Relaxed surfaces of Cs2TeWO6 (Pnma)

Miller indices refer to the conventional cell with roughly a = 7.8 Å, b = 6.8 Å, c = 15.6 Å. A slab's termination, or an adsorbate's site, needn't be the most stable one. Unless it was free, the lattice is the bulk crystal's, which may come from another functional.

A (001) slab (8 Cs, 24 O, 4 Te and 4 W atoms), relaxed in r2SCAN:
40
Lattice="6.7589 0 0 0 7.7564 0 0 0 31.8995" pbc="T T F"
O 5.069 5.787 8.235
Cs 1.69 4.868 8.982
Te 5.069 7.272 9.275
O 3.765 6.884 10.61
O 6.373 6.884 10.61
O 3.656 3.309 10.768
O 6.482 3.309 10.768
Cs 1.69 1.142 11.632
O 5.069 1.196 11.823
W 5.069 3.03 11.772
O 5.069 5.066 12.361
W 5.069 6.909 12.373
Cs 1.69 5.03 12.811
O 3.686 7.2 13.423
O 6.453 7.2 13.423
O 3.763 2.97 13.576
O 6.376 2.97 13.576
Te 5.069 3.433 14.853
Cs 1.69 0.814 15.463
O 1.69 5.728 15.878
O 5.069 2.028 16.022
Cs 5.069 6.942 16.436
Te 1.69 4.323 17.047
O 0.383 4.787 18.323
O 2.996 4.787 18.323
O 0.306 0.556 18.477
O 3.073 0.556 18.477
Cs 5.069 2.727 19.088
W 1.69 0.847 19.526
O 1.69 2.691 19.539
W 1.69 4.727 20.127
O 1.69 6.56 20.077
Cs 5.069 6.614 20.267
O 0.277 4.448 21.132
O 3.103 4.448 21.132
O 0.385 0.872 21.29
O 2.994 0.872 21.29
Te 1.69 0.484 22.625
Cs 5.069 2.889 22.918
O 1.69 1.969 23.665

A (001) slab (8 Cs, 24 O, 4 Te and 4 W atoms), relaxed in r2SCAN with the first 20 atoms held:
40
Lattice="6.7589 0 0 0 7.7564 0 0 0 32.8275" pbc="T T F"
O 5.069 5.048 12.869
W 5.069 6.888 12.887
Cs 1.69 5.024 13.21
O 3.685 7.187 13.925
O 6.454 7.187 13.925
O 3.766 2.957 14.056
O 6.372 2.957 14.056
Te 5.069 3.433 15.339
Cs 1.69 0.818 15.855
O 1.69 5.724 16.319
O 5.069 2.033 16.509
Cs 5.069 6.938 16.973
Te 1.69 4.323 17.489
O 0.387 4.799 18.771
O 2.993 4.799 18.771
O 0.305 0.57 18.903
O 3.074 0.57 18.903
Cs 5.069 2.732 19.617
W 1.69 0.868 19.941
O 1.69 2.709 19.959
O 5.069 6.449 8.507
Cs 5.069 3.745 8.681
Te 5.069 7.623 9.898
O 3.789 6.947 11.121
O 6.349 6.947 11.121
O 3.694 3.271 11.228
O 6.444 3.271 11.228
Cs 1.69 1.138 12.072
W 5.069 3.015 12.296
O 5.069 1.191 12.36
W 1.69 4.741 20.532
O 1.69 6.565 20.467
Cs 5.069 6.618 20.755
O 0.314 4.485 21.6
O 3.065 4.485 21.6
O 0.41 0.809 21.706
O 2.969 0.809 21.706
Te 1.69 0.133 22.93
Cs 1.69 4.012 24.146
O 1.69 1.307 24.321

A (011) slab (16 Cs, 48 O, 8 Te and 8 W atoms), relaxed in r2SCAN with the first 24 atoms held:
80
Lattice="7.7564 0 0 0 16.7536 0 0 0 28.2413" pbc="T T F"
Te 0.445 8.075 12.141
Te 3.433 16.451 12.141
O 2.033 0.769 12.613
O 1.845 9.145 12.613
Cs 6.938 1.193 12.8
O 4.448 6.223 12.837
O 0.921 6.376 12.816
Cs 4.696 9.57 12.8
O 7.187 14.599 12.837
O 2.957 14.753 12.816
Cs 2.732 3.613 13.867
Cs 1.146 11.99 13.867
Cs 6.61 4.764 14.374
Cs 5.024 13.141 14.374
O 4.799 2.001 15.425
O 0.57 2.154 15.404
Cs 3.06 7.184 15.441
O 6.835 10.378 15.425
O 3.309 10.531 15.404
Cs 0.818 15.56 15.441
O 5.911 7.608 15.628
O 5.724 15.985 15.628
Te 4.323 0.302 16.101
Te 7.311 8.679 16.101
Cs 6.617 7.161 8.26
Cs 5.017 15.537 8.26
O 4.809 4.818 9.228
O 0.65 4.899 9.186
O 6.825 13.194 9.228
O 3.228 13.275 9.186
O 5.581 1.926 9.311
O 6.054 10.303 9.311
Cs 0.66 1.643 9.442
Cs 3.218 10.02 9.442
Te 4.273 3.108 9.817
Te 7.362 11.485 9.817
O 4.533 7.408 10.345
O 7.102 15.785 10.345
O 0.897 7.441 10.418
O 2.982 15.817 10.418
W 0.91 5.291 10.871
O 2.741 5.339 10.931
O 1.137 13.716 10.931
W 2.969 13.668 10.871
O 6.602 5.792 11.129
W 4.754 5.857 11.142
O 5.032 14.169 11.129
W 6.88 14.234 11.142
O 4.784 3.651 11.554
O 6.85 12.028 11.554
O 0.615 3.761 11.697
O 3.263 12.138 11.697
O 4.494 4.616 16.545
O 7.141 12.993 16.545
O 0.906 4.725 16.688
O 2.972 13.102 16.688
W 0.876 2.52 17.099
O 2.724 2.585 17.112
W 3.002 10.896 17.099
O 1.154 10.961 17.112
O 6.619 3.038 17.311
O 5.016 11.415 17.311
W 4.788 3.086 17.37
W 6.847 11.463 17.37
O 4.775 0.936 17.823
O 6.86 9.313 17.823
O 0.655 0.969 17.896
O 3.224 9.345 17.896
Te 0.395 5.269 18.424
Te 3.483 13.646 18.424
Cs 4.539 6.734 18.799
Cs 7.096 15.111 18.799
O 1.702 6.451 18.931
O 2.176 14.828 18.931
O 0.931 3.559 19.013
O 2.947 11.936 19.013
O 4.529 3.478 19.055
O 7.106 11.855 19.055
Cs 2.739 1.216 19.981
Cs 1.139 9.593 19.981

A (012) slab (24 Cs, 72 O, 12 Te and 12 W atoms), relaxed in r2SCAN with the first 80 atoms held:
120
Lattice="7.7564 0 0 0 20.4384 0 0 0 34.8624" pbc="T T F"
Te 3.433 0.311 12.918
O 7.187 18.774 13.021
O 2.957 18.926 13.047
Cs 1.146 15.975 13.213
Cs 3.06 10.918 13.259
W 0.868 5.998 13.427
O 2.709 6.012 13.439
O 4.448 8.151 13.479
O 4.799 4.259 13.631
O 0.921 8.196 13.627
O 5.911 11.266 13.566
O 2.033 1.189 13.692
O 0.57 4.304 13.779
O 6.587 6.443 13.819
W 4.746 6.456 13.831
Cs 6.938 1.537 13.999
Cs 5.024 16.918 14.045
O 6.835 13.967 14.211
O 3.309 14.119 14.237
Te 7.311 12.143 14.34
Te 0.445 8.295 15.453
O 4.448 6.319 15.556
O 0.921 6.472 15.582
Cs 2.732 3.52 15.748
Cs 0.818 18.902 15.794
O 1.17 13.996 15.974
W 3.01 13.982 15.962
O 7.187 16.135 16.014
O 5.724 19.25 16.101
O 1.845 9.173 16.227
O 6.835 12.243 16.166
O 2.957 16.18 16.162
O 3.309 12.288 16.314
O 5.048 14.427 16.354
W 6.888 14.44 16.366
Cs 4.696 9.521 16.533
Cs 6.61 4.464 16.58
O 4.799 1.512 16.745
O 0.57 1.665 16.772
Te 4.323 20.127 16.875
Te 3.433 16.279 17.987
O 7.187 14.303 18.091
O 2.957 14.456 18.117
Cs 3.06 6.447 18.329
Cs 1.146 11.504 18.282
W 0.868 1.528 18.496
O 2.709 1.541 18.509
O 4.448 3.68 18.549
O 5.911 6.795 18.636
O 0.921 3.725 18.697
O 4.799 20.227 18.7
O 2.033 17.157 18.761
O 0.57 20.272 18.848
W 4.746 1.986 18.901
O 6.587 1.972 18.889
Cs 5.024 12.448 19.115
Cs 6.938 17.505 19.068
O 6.835 9.497 19.28
O 3.309 9.649 19.306
Te 7.311 7.673 19.41
Te 0.445 3.825 20.522
O 4.448 1.849 20.626
O 0.921 2.001 20.652
Cs 2.732 19.488 20.817
Cs 0.818 14.431 20.864
O 1.17 9.526 21.043
W 3.01 9.512 21.031
O 7.187 11.664 21.084
O 6.835 7.773 21.235
O 2.957 11.709 21.231
O 5.724 14.779 21.17
O 1.845 4.703 21.296
O 3.309 7.818 21.383
O 5.048 9.956 21.423
W 6.888 9.97 21.435
Cs 4.696 5.051 21.603
Cs 6.61 20.432 21.649
O 4.799 17.481 21.815
O 0.57 17.633 21.841
Te 4.323 15.657 21.944
O 6.5 16.088 8.022
Cs 3.823 15.877 8.48
Cs 5.052 0.708 8.941
Te 7.665 17.074 9.022
O 3.261 18.677 9.132
O 6.92 18.804 9.087
O 7.015 16.889 10.807
Cs 0.69 2.945 10.944
W 2.976 18.54 10.861
O 1.164 18.683 10.927
O 5.606 3.219 10.994
O 3.022 0.284 11.082
O 7.046 0.28 11.079
O 3.161 16.81 11.144
O 5.031 18.858 11.253
W 6.877 18.979 11.299
Cs 6.59 8.518 11.465
O 4.822 6 11.701
O 0.579 6.12 11.704
Te 4.287 4.198 11.804
Te 3.47 11.771 23.059
O 7.177 9.848 23.159
O 2.934 9.968 23.161
Cs 1.166 7.45 23.397
W 0.879 17.427 23.563
O 2.725 17.548 23.61
O 4.596 19.597 23.719
O 0.711 15.688 23.783
O 4.734 15.684 23.78
O 2.151 12.749 23.868
Cs 7.066 13.023 23.919
O 6.592 17.724 23.935
W 4.78 17.866 24.002
O 0.742 19.517 24.055
O 4.495 17.73 25.73
O 0.836 17.603 25.775
Te 0.091 19.333 25.84
Cs 2.705 15.26 25.921
Cs 3.934 0.091 26.383
O 1.256 20.319 26.84

A (013) slab (24 Cs, 72 O, 12 Te and 12 W atoms), relaxed in r2SCAN with the first 44 atoms held:
120
Lattice="7.7564 0 0 0 25.4193 0 0 0 28.15" pbc="T T F"
O 2.709 6.182 11.808
O 1.17 18.891 11.808
W 4.746 6.539 12.281
O 6.587 6.528 12.266
O 4.448 8.269 12.274
O 5.048 19.238 12.266
W 6.888 19.249 12.281
O 7.187 20.979 12.274
O 0.921 8.284 12.428
O 2.957 20.994 12.428
Cs 3.06 11.025 12.61
Cs 0.818 23.734 12.61
O 5.911 11.305 12.98
O 5.724 24.014 12.98
Cs 2.732 3.28 13.573
Cs 1.146 15.989 13.573
O 4.448 6.061 13.944
Te 7.311 12.01 13.914
O 7.187 18.77 13.944
Te 4.323 24.72 13.914
O 0.921 6.205 14
O 2.957 18.915 14
O 4.799 1.113 14.15
O 0.57 1.257 14.206
Te 0.445 8.018 14.236
O 6.835 13.823 14.15
O 3.309 13.967 14.206
Te 3.433 20.727 14.236
Cs 6.61 4.038 14.577
Cs 5.024 16.748 14.577
O 1.845 8.723 15.17
O 2.033 21.433 15.17
Cs 4.696 9.003 15.54
Cs 6.938 21.713 15.54
O 6.835 11.744 15.722
O 4.799 24.453 15.722
W 0.868 0.779 15.869
O 2.709 0.79 15.884
O 3.309 11.758 15.876
O 1.17 13.5 15.884
W 3.01 13.489 15.869
O 0.57 24.468 15.876
O 6.587 1.137 16.342
O 5.048 13.846 16.342
O 5.25 10.933 7.487
O 6.385 23.643 7.487
O 2.494 12.034 7.895
O 1.384 24.744 7.895
O 6.645 0.992 8.277
O 4.99 13.702 8.277
W 4.322 12.09 8.401
W 7.313 24.8 8.401
Cs 0.501 3.767 8.515
Cs 3.377 16.476 8.515
O 5.576 3.877 9.008
O 6.058 16.587 9.008
Te 2.838 0.053 9.051
Te 1.04 12.763 9.051
Cs 2.723 8.696 9.575
Cs 1.155 21.406 9.575
O 1.869 1.365 9.882
Te 4.209 4.676 9.883
O 2.009 14.074 9.882
Te 7.426 17.386 9.883
O 4.735 6.489 10.114
O 0.621 6.674 10.119
O 4.434 11.587 10.089
O 6.9 19.199 10.114
O 3.257 19.384 10.119
O 7.2 24.296 10.089
O 1.039 11.39 10.262
O 2.839 24.1 10.262
Cs 6.573 9.399 10.437
Cs 5.062 22.108 10.437
Cs 6.684 1.685 11.425
Cs 4.95 14.395 11.425
O 4.734 4.424 11.688
O 6.901 17.134 11.688
O 0.567 4.442 11.774
W 0.87 6.177 11.786
O 3.311 17.151 11.774
W 3.008 18.887 11.786
W 4.748 1.141 16.364
O 4.445 2.877 16.376
W 6.886 13.851 16.364
O 7.189 15.586 16.376
O 0.856 2.894 16.462
O 3.023 15.604 16.462
Cs 2.806 5.633 16.725
Cs 1.072 18.343 16.725
Cs 1.184 10.629 17.713
Cs 2.694 23.339 17.713
O 6.718 8.638 17.888
O 4.917 21.347 17.888
O 4.5 0.644 18.031
O 0.857 0.829 18.036
O 7.135 13.354 18.031
O 3.021 13.539 18.036
O 3.322 8.441 18.061
O 0.556 21.151 18.061
Te 0.331 2.642 18.267
O 5.747 5.953 18.268
Te 3.548 15.352 18.267
O 5.887 18.663 18.268
Cs 5.033 11.332 18.575
Cs 6.601 24.041 18.575
O 1.698 3.441 19.142
Te 6.717 7.265 19.099
O 2.18 16.151 19.142
Te 4.918 19.975 19.099
Cs 4.379 3.552 19.635
Cs 7.255 16.261 19.635
W 3.435 7.938 19.749
W 0.443 20.647 19.749
O 2.766 6.326 19.873
O 1.112 19.035 19.873
O 5.263 7.994 20.255
O 6.372 20.703 20.255
O 2.507 9.094 20.663
O 1.371 21.804 20.663
